Relaxed structures: I41/amd Sn(110) on P4/mmm BaNb7O9(001)

8 cells of Sn(110) on 6 of BaNb7O9(001), with [1-10] along [100]; the film is strained by +1.6% and −1.3% in the plane and +0.0% along its normal. The learned potential PET-MAD placed the film on the substrate, for up to three pairs of terminations. DFT then relaxed up to 6 Å on each side of the interface, with the rest of the substrate held and the rest of the film rigid, and the same atoms of each slab alone.

The interface (Ba6Nb42O54Sn48), relaxed in r2SCAN+rVV10:
150
Lattice="8.3824 0 0 0 12.5736 0 0 0 38.4" pbc="T T F"
O 2.09 2.096 7.465
O 6.281 2.096 7.465
O 2.09 6.287 7.465
O 6.281 6.287 7.465
O 2.09 10.478 7.465
O 6.281 10.478 7.465
Ba 0.002 0.002 7.571
Ba 4.193 0.002 7.571
Ba 0.002 4.193 7.571
Ba 4.193 4.193 7.571
Ba 0.002 8.384 7.571
Ba 4.193 8.384 7.571
O 2.094 0 9.401
O 6.285 0 9.401
O 0 2.099 9.401
O 4.191 2.099 9.401
O 2.094 4.191 9.401
O 6.285 4.191 9.401
O 0 6.29 9.401
O 4.191 6.29 9.401
O 2.094 8.383 9.401
O 6.285 8.383 9.401
O 0 10.481 9.401
O 4.191 10.481 9.401
Nb 2.096 2.097 9.512
Nb 6.287 2.097 9.512
Nb 2.096 6.288 9.512
Nb 6.287 6.288 9.512
Nb 2.096 10.479 9.512
Nb 6.287 10.479 9.512
Nb -0.001 2.093 11.507
Nb 4.191 2.093 11.507
Nb 2.098 4.189 11.508
Nb 6.289 4.189 11.508
Nb -0.001 6.285 11.507
Nb 4.191 6.285 11.507
Nb 2.098 8.381 11.508
Nb 6.289 8.381 11.508
Nb -0.001 10.476 11.507
Nb 4.191 10.476 11.507
Nb 2.098 12.572 11.508
Nb 6.289 12.572 11.508
O 0.001 4.19 11.593
O 4.192 4.19 11.593
O 0.001 8.381 11.593
O 4.192 8.381 11.593
O 0.001 12.572 11.593
O 4.192 12.572 11.593
O 6.287 0 13.623
O 0.002 2.094 13.632
Nb 2.097 2.093 13.634
O 4.192 2.094 13.633
Nb 6.288 2.094 13.64
O 2.096 4.19 13.623
O 6.287 4.188 13.619
O 0.001 6.285 13.63
Nb 2.096 6.288 13.641
O 4.192 6.285 13.629
Nb 6.289 6.282 13.639
O 2.096 8.381 13.621
O 6.288 8.381 13.621
O 0.001 10.478 13.631
Nb 2.097 10.473 13.643
O 4.193 10.478 13.632
Nb 6.287 10.479 13.637
O 2.096 12.57 13.62
O 0.001 4.188 15.673
O 4.194 4.188 15.672
O 0.003 8.381 15.673
O 4.191 8.381 15.672
O 0.001 12.572 15.674
O 4.193 12.572 15.676
Nb 6.29 0.006 15.783
Nb 4.199 2.092 15.809
Nb 8.376 2.094 15.807
Nb 2.099 4.194 15.775
Nb 6.289 4.187 15.777
Nb 0.003 6.284 15.804
Nb 4.191 6.284 15.799
Nb 2.098 8.385 15.782
Nb 6.289 8.381 15.771
Nb 0.007 10.476 15.805
Nb 4.186 10.476 15.808
Nb 2.097 12.567 15.773
O 2.093 0.02 17.778
Nb 2.098 2.103 17.785
O 4.196 2.092 17.826
Nb 6.29 2.084 17.833
O 8.379 2.099 17.826
O 2.098 4.178 17.789
O 6.282 4.208 17.774
O 0.001 6.283 17.818
Nb 2.1 6.259 17.799
O 4.192 6.289 17.816
Nb 6.289 6.311 17.792
O 2.093 8.367 17.78
O 6.288 8.389 17.785
O 0.004 10.475 17.823
Nb 2.097 10.487 17.825
O 4.188 10.475 17.824
Nb 6.29 10.461 17.786
O 6.287 12.549 17.785
Sn 6.218 3.893 20.647
Sn 6.236 0.802 20.694
Sn 2.019 2.295 20.724
Sn 2.032 5.538 20.707
Sn 6.234 6.999 20.696
Sn 2.036 8.665 20.688
Sn 6.201 10.198 20.722
Sn 2.046 11.755 20.657
Sn 3.968 0.988 22.605
Sn 8.15 2.56 22.601
Sn 3.938 4.121 22.578
Sn 8.16 5.7 22.6
Sn 3.998 7.275 22.613
Sn 8.124 8.844 22.594
Sn 3.95 10.422 22.601
Sn 8.176 11.976 22.6
Sn 1.873 3.627 24.834
Sn 1.861 6.781 24.838
Sn 6.056 11.493 24.833
Sn 1.898 0.488 24.869
Sn 6.062 2.07 24.853
Sn 6.078 5.208 24.866
Sn 6.081 8.343 24.859
Sn 1.877 9.922 24.863
Sn 8.099 1.065 26.864
Sn 3.908 2.636 26.864
Sn 8.099 4.208 26.864
Sn 3.908 5.78 26.864
Sn 8.099 7.351 26.864
Sn 3.908 8.923 26.864
Sn 8.099 10.495 26.864
Sn 3.908 12.066 26.864
Sn 6.008 0.255 28.991
Sn 1.816 1.827 28.991
Sn 6.008 3.399 28.991
Sn 1.816 4.97 28.991
Sn 6.008 6.542 28.991
Sn 1.816 8.114 28.991
Sn 6.008 9.685 28.991
Sn 1.816 11.257 28.991
Sn 3.925 1.081 30.957
Sn 8.116 2.653 30.957
Sn 3.925 4.224 30.957
Sn 8.116 5.796 30.957
Sn 3.925 7.368 30.957
Sn 8.116 8.94 30.957
Sn 3.925 10.511 30.957
Sn 8.116 12.083 30.957

The strained slab of I41/amd Sn(110) alone (Sn48), relaxed in r2SCAN+rVV10:
48
Lattice="8.3824 0 0 0 12.5736 0 0 0 24" pbc="T T F"
Sn 6.256 0.796 6.818
Sn 2.066 2.367 6.817
Sn 6.256 3.939 6.819
Sn 2.065 5.511 6.817
Sn 6.257 7.082 6.817
Sn 2.065 8.654 6.818
Sn 6.256 10.226 6.818
Sn 2.065 11.797 6.817
Sn 3.963 0.924 8.722
Sn 8.155 2.497 8.721
Sn 3.963 4.068 8.721
Sn 8.155 5.641 8.722
Sn 3.963 7.211 8.721
Sn 8.154 8.784 8.722
Sn 3.963 10.354 8.722
Sn 8.155 11.927 8.721
Sn 1.9 0.565 10.999
Sn 6.092 2.138 10.999
Sn 1.9 3.708 10.999
Sn 6.092 5.281 10.999
Sn 1.9 6.852 10.999
Sn 6.092 8.425 10.999
Sn 1.9 9.995 10.999
Sn 6.092 11.568 10.999
Sn 8.058 0.957 13.014
Sn 3.866 2.529 13.014
Sn 8.058 4.1 13.014
Sn 3.866 5.672 13.014
Sn 8.058 7.244 13.014
Sn 3.866 8.816 13.014
Sn 8.058 10.387 13.014
Sn 3.866 11.959 13.014
Sn 5.966 0.148 15.141
Sn 1.774 1.719 15.141
Sn 5.966 3.291 15.141
Sn 1.774 4.863 15.141
Sn 5.966 6.434 15.141
Sn 1.774 8.006 15.141
Sn 5.966 9.578 15.141
Sn 1.774 11.149 15.141
Sn 3.883 0.974 17.107
Sn 8.074 2.545 17.107
Sn 3.883 4.117 17.107
Sn 8.074 5.689 17.107
Sn 3.883 7.26 17.107
Sn 8.074 8.832 17.107
Sn 3.883 10.404 17.107
Sn 8.074 11.975 17.107

The interface (Ba6Nb42O54Sn48), relaxed in r2SCAN+rVV10:
150
Lattice="8.3824 0 0 0 12.5736 0 0 0 38.4" pbc="T T F"
O 2.085 0.005 7.302
O 6.276 0.005 7.302
O 4.185 2.095 7.304
O 8.377 2.095 7.304
O 2.085 4.196 7.302
O 6.276 4.196 7.302
O 4.185 6.286 7.304
O 8.377 6.286 7.304
O 2.085 8.387 7.302
O 6.276 8.387 7.302
O 4.185 10.477 7.304
O 8.377 10.477 7.304
Nb 2.094 2.106 7.433
Nb 6.286 2.106 7.433
Nb 2.094 6.297 7.433
Nb 6.286 6.297 7.433
Nb 2.094 10.488 7.433
Nb 6.286 10.488 7.433
Nb 4.185 2.099 9.334
Nb 8.377 2.099 9.334
Nb 2.093 4.183 9.334
Nb 6.284 4.183 9.334
Nb 4.185 6.29 9.334
Nb 8.377 6.29 9.334
Nb 2.093 8.374 9.334
Nb 6.284 8.374 9.334
Nb 4.185 10.481 9.334
Nb 8.377 10.481 9.334
Nb 2.093 12.566 9.334
Nb 6.284 12.566 9.334
O 4.188 0.003 9.5
O 8.379 0.003 9.5
O 4.188 4.194 9.5
O 8.379 4.194 9.5
O 4.188 8.386 9.5
O 8.379 8.386 9.5
O 2.086 0.005 11.523
O 6.277 0.005 11.523
O 4.187 2.096 11.523
O 8.378 2.096 11.523
O 2.086 4.196 11.523
O 6.277 4.196 11.523
O 4.187 6.287 11.523
O 8.378 6.287 11.523
O 2.086 8.387 11.523
O 6.277 8.387 11.523
O 4.187 10.478 11.523
O 8.378 10.478 11.523
Nb 2.093 2.099 11.556
Nb 6.284 2.099 11.556
Nb 2.093 6.29 11.556
Nb 6.284 6.29 11.556
Nb 2.093 10.481 11.556
Nb 6.284 10.481 11.556
Nb 2.088 0.005 13.632
O 4.184 0.002 13.6
Nb 6.279 0.001 13.63
O 8.376 0.002 13.599
Nb 2.088 4.195 13.63
O 4.185 4.193 13.598
Nb 6.279 4.194 13.632
O 8.376 4.193 13.6
Nb 2.088 8.383 13.631
O 4.184 8.385 13.599
Nb 6.279 8.388 13.631
O 8.376 8.384 13.599
Nb 4.187 2.097 13.652
Nb 8.38 2.098 13.652
Nb 4.186 6.289 13.652
Nb 8.381 6.289 13.653
Nb 4.19 10.48 13.653
Nb 8.377 10.48 13.652
O 2.098 0.002 15.741
O 6.29 0.003 15.733
Nb 2.087 2.097 15.69
O 4.176 2.1 15.743
Nb 6.277 2.1 15.691
O 8.366 2.097 15.743
O 2.1 4.194 15.732
O 6.289 4.194 15.74
Nb 2.088 6.291 15.69
O 4.175 6.288 15.741
Nb 6.276 6.288 15.693
O 8.366 6.291 15.746
O 2.098 8.385 15.737
O 6.29 8.385 15.736
Nb 2.084 10.48 15.694
O 4.174 10.481 15.746
Nb 6.279 10.481 15.69
O 8.366 10.481 15.741
O 2.005 2.122 17.659
O 6.194 2.073 17.665
O 2.016 6.276 17.66
O 6.181 6.304 17.664
O 1.986 10.469 17.669
O 6.206 10.49 17.658
Ba 0.051 0.014 17.783
Ba 0.09 4.196 17.798
Ba 4.237 4.192 17.78
Ba 0.059 8.372 17.79
Ba 4.262 8.398 17.793
Ba 4.274 12.569 17.796
Sn 6.748 5.886 20.814
Sn 2.583 10.572 20.787
Sn 2.463 1.158 20.909
Sn 6.703 2.694 20.868
Sn 2.401 4.271 21.011
Sn 2.44 7.412 20.963
Sn 6.6 9 20.98
Sn 6.599 12.125 21.006
Sn 0.277 10.758 22.739
Sn 0.209 1.336 22.837
Sn 4.412 2.894 22.793
Sn 4.459 6.048 22.764
Sn 0.162 7.607 22.842
Sn 0.145 4.471 22.865
Sn 4.359 9.195 22.872
Sn 4.331 12.322 22.857
Sn 6.494 0.774 25.086
Sn 2.32 2.368 25.096
Sn 6.495 3.923 25.104
Sn 2.31 5.501 25.079
Sn 6.502 7.077 25.105
Sn 2.303 8.633 25.099
Sn 6.509 10.225 25.086
Sn 2.307 11.787 25.107
Sn 4.362 1.433 27.113
Sn 0.171 3.005 27.113
Sn 4.362 4.577 27.113
Sn 0.171 6.149 27.113
Sn 4.362 7.72 27.113
Sn 0.171 9.292 27.113
Sn 4.362 10.864 27.113
Sn 0.171 12.435 27.113
Sn 2.27 0.624 29.24
Sn 6.461 2.196 29.24
Sn 2.27 3.767 29.24
Sn 6.461 5.339 29.24
Sn 2.27 6.911 29.24
Sn 6.461 8.482 29.24
Sn 2.27 10.054 29.24
Sn 6.461 11.626 29.24
Sn 0.188 1.45 31.206
Sn 4.379 3.022 31.206
Sn 0.188 4.593 31.206
Sn 4.379 6.165 31.206
Sn 0.188 7.737 31.206
Sn 4.379 9.308 31.206
Sn 0.188 10.88 31.206
Sn 4.379 12.452 31.206
